Relaxed structures: Fm-3m CdF2(110) on Pa-3 MgSe2(110)

3 cells of CdF2(110) on 1 of MgSe2(110), with [1-1-2] along [001]; the film is strained by −2.2% and −2.2% in the plane and +2.7% along its normal. The learned potential PET-MAD placed the film on the substrate, for up to three pairs of terminations. DFT then relaxed up to 6 Å on each side of the interface, with the rest of the substrate held and the rest of the film rigid, and the same atoms of each slab alone.

The interface (30 Cd, 60 F, 16 Mg and 32 Se atoms), relaxed in r2SCAN+rVV10:
138
Lattice="6.4411 0 0 0 9.1091 0 0 0 50.4" pbc="T T F"
Se 5.458 2.262 6.596
Se 5.722 5.902 7.534
Se 0.795 7.771 7.599
Mg 3.246 2.304 7.94
Mg 3.304 6.923 8.017
Se 0.571 2.331 8.42
Se 3.967 0.098 9.007
Mg 6.397 4.597 9.804
Mg 0.112 9.101 9.85
Se 3.917 3.616 10.047
Se 2.466 5.49 9.973
Se 2.553 9.108 10.946
Se 5.768 6.844 11.211
Se 5.755 1.307 12.204
Mg 3.22 2.277 12.204
Se 0.686 3.248 12.204
Mg 3.22 6.832 12.204
Se 0.686 6.832 13.175
Se 3.907 4.554 13.511
Mg 0 0 14.482
Se 2.534 0.97 14.482
Mg 0 4.554 14.482
Se 3.907 8.139 14.482
Se 2.534 4.554 15.452
Se 5.755 2.277 15.788
Mg 3.22 2.277 16.759
Se 5.755 5.862 16.759
Mg 3.22 6.832 16.759
Se 0.686 7.802 16.759
Se 0.686 2.277 17.729
Se 3.907 0 18.066
Se 3.913 3.609 19.022
Mg 0.001 4.59 19.033
Mg 0.008 9.08 19.04
Se 2.548 5.555 19.054
Se 2.544 0.004 20.015
Se 5.76 6.821 20.502
Se 5.782 1.331 21.217
Se 0.712 3.271 21.212
Mg 3.255 2.3 21.293
Mg 3.154 6.832 21.366
Se 0.668 6.826 22.483
Se 3.966 4.593 22.679
Se 2.561 1.018 23.528
Se 3.992 8.233 23.542
Mg 6.431 0.406 23.643
Mg 0.015 4.314 23.613
F 6.137 2.383 24.074
Se 2.572 3.996 24.493
F 6.293 4.605 25.616
F 6.266 0.305 25.659
Cd 2.141 5.891 26.075
Cd 4.13 8.688 26.173
Cd 6.143 2.502 26.251
F 1.971 8.033 26.277
F 4.071 1.807 26.4
F 4.321 6.468 26.36
F 1.025 1.88 27.913
F 0.956 6.295 28.019
F 3.06 4.793 28.099
Cd 5.258 5.671 28.11
F 5.337 8.081 28.137
Cd 1.01 8.663 28.14
Cd 3.175 2.577 28.222
F 5.367 3.422 28.174
F 3.123 0.292 28.287
Cd 2.07 5.618 30.048
F 4.23 6.386 30.04
F 6.437 0.377 30.067
F 4.244 1.864 30.114
Cd 6.377 2.627 30.1
F 2.069 3.312 30.085
F 6.362 4.915 30.089
F 2.031 7.864 30.088
Cd 4.241 8.666 30.105
F 3.167 0.315 32.026
F 0.997 1.85 32.028
Cd 3.155 2.599 32.029
F 5.314 3.352 32.026
F 3.143 4.886 32.028
Cd 5.302 5.635 32.029
F 1.02 6.388 32.026
F 5.29 7.923 32.028
Cd 1.008 8.672 32.029
F 6.388 0.315 33.98
F 4.217 1.85 33.981
Cd 6.376 2.599 33.982
F 2.094 3.352 33.98
F 6.364 4.886 33.981
Cd 2.082 5.635 33.982
F 4.241 6.388 33.98
F 2.07 7.923 33.981
Cd 4.229 8.672 33.982
F 3.167 0.315 35.933
F 0.997 1.85 35.934
Cd 3.155 2.599 35.935
F 5.314 3.352 35.933
F 3.143 4.886 35.934
Cd 5.302 5.635 35.935
F 1.02 6.388 35.933
F 5.29 7.923 35.934
Cd 1.008 8.672 35.935
F 6.388 0.315 37.886
F 4.217 1.85 37.888
Cd 6.376 2.599 37.889
F 2.094 3.352 37.886
F 6.364 4.886 37.888
Cd 2.082 5.635 37.889
F 4.241 6.388 37.886
F 2.07 7.923 37.888
Cd 4.229 8.672 37.889
F 3.174 0.315 39.838
F 0.996 1.854 39.839
Cd 3.158 2.601 39.808
F 5.321 3.351 39.838
F 3.143 4.891 39.839
Cd 5.305 5.638 39.808
F 1.027 6.387 39.838
F 5.29 7.927 39.839
Cd 1.01 8.674 39.808
F 6.38 0.322 41.743
F 4.233 1.841 41.742
F 2.086 3.359 41.743
F 6.38 4.878 41.742
F 4.233 6.395 41.743
F 2.086 7.914 41.742
Cd 6.38 2.6 41.869
Cd 2.087 5.636 41.869
Cd 4.234 8.672 41.869
Cd 3.162 2.601 43.589
Cd 5.309 5.638 43.589
Cd 1.015 8.674 43.589
F 3.129 0.345 43.772
F 1.048 1.819 43.777
F 5.277 3.382 43.772
F 3.195 4.855 43.777
F 0.982 6.418 43.772
F 5.342 7.891 43.777

The strained slab of Fm-3m CdF2(110) alone (30 Cd and 60 F atoms), relaxed in r2SCAN+rVV10:
90
Lattice="6.4411 0 0 0 9.1091 0 0 0 30.72" pbc="T T F"
F 6.354 0.345 6.556
F 4.273 1.815 6.554
F 2.06 3.38 6.555
F 6.42 4.851 6.556
F 4.206 6.417 6.556
F 2.126 7.889 6.555
Cd 6.387 2.598 6.738
Cd 2.092 5.635 6.735
Cd 4.24 8.671 6.736
Cd 3.165 2.597 8.465
Cd 5.311 5.634 8.466
Cd 1.018 8.671 8.466
F 3.166 0.32 8.57
F 1.018 1.838 8.573
F 5.311 3.357 8.572
F 3.164 4.875 8.572
F 1.018 6.393 8.571
F 5.312 7.912 8.572
F 6.399 0.309 10.475
F 4.219 1.851 10.474
Cd 6.383 2.597 10.511
F 2.106 3.344 10.475
F 6.365 4.886 10.475
Cd 2.088 5.633 10.511
F 4.25 6.382 10.476
F 2.073 7.921 10.475
Cd 4.236 8.671 10.511
F 3.172 0.313 12.427
F 1.001 1.847 12.428
Cd 3.16 2.596 12.43
F 5.319 3.349 12.427
F 3.148 4.884 12.428
Cd 5.307 5.633 12.43
F 1.025 6.385 12.427
F 5.295 7.92 12.428
Cd 1.013 8.669 12.43
F 6.393 0.313 14.38
F 4.222 1.847 14.382
Cd 6.381 2.596 14.383
F 2.099 3.349 14.38
F 6.369 4.884 14.382
Cd 2.087 5.633 14.383
F 4.246 6.385 14.38
F 2.075 7.92 14.382
Cd 4.234 8.669 14.383
F 3.172 0.313 16.334
F 1.001 1.847 16.335
Cd 3.16 2.596 16.336
F 5.319 3.349 16.334
F 3.148 4.884 16.335
Cd 5.307 5.633 16.336
F 1.025 6.385 16.334
F 5.295 7.92 16.335
Cd 1.013 8.669 16.336
F 6.393 0.313 18.287
F 4.222 1.847 18.288
Cd 6.381 2.596 18.29
F 2.099 3.349 18.287
F 6.369 4.884 18.288
Cd 2.087 5.633 18.29
F 4.246 6.385 18.287
F 2.075 7.92 18.288
Cd 4.234 8.669 18.29
F 3.178 0.312 20.239
F 1 1.852 20.24
Cd 3.162 2.599 20.209
F 5.325 3.348 20.239
F 3.148 4.888 20.24
Cd 5.309 5.635 20.209
F 1.031 6.385 20.239
F 5.295 7.924 20.24
Cd 1.015 8.672 20.209
F 6.385 0.32 22.143
F 4.238 1.839 22.143
F 2.091 3.356 22.143
F 6.385 4.875 22.143
F 4.238 6.392 22.143
F 2.091 7.912 22.143
Cd 6.385 2.597 22.27
Cd 2.091 5.633 22.27
Cd 4.238 8.67 22.27
Cd 3.166 2.598 23.989
Cd 5.313 5.635 23.989
Cd 1.019 8.671 23.989
F 3.134 0.343 24.173
F 1.052 1.816 24.178
F 5.281 3.379 24.173
F 3.199 4.852 24.178
F 0.987 6.415 24.173
F 5.346 7.889 24.178
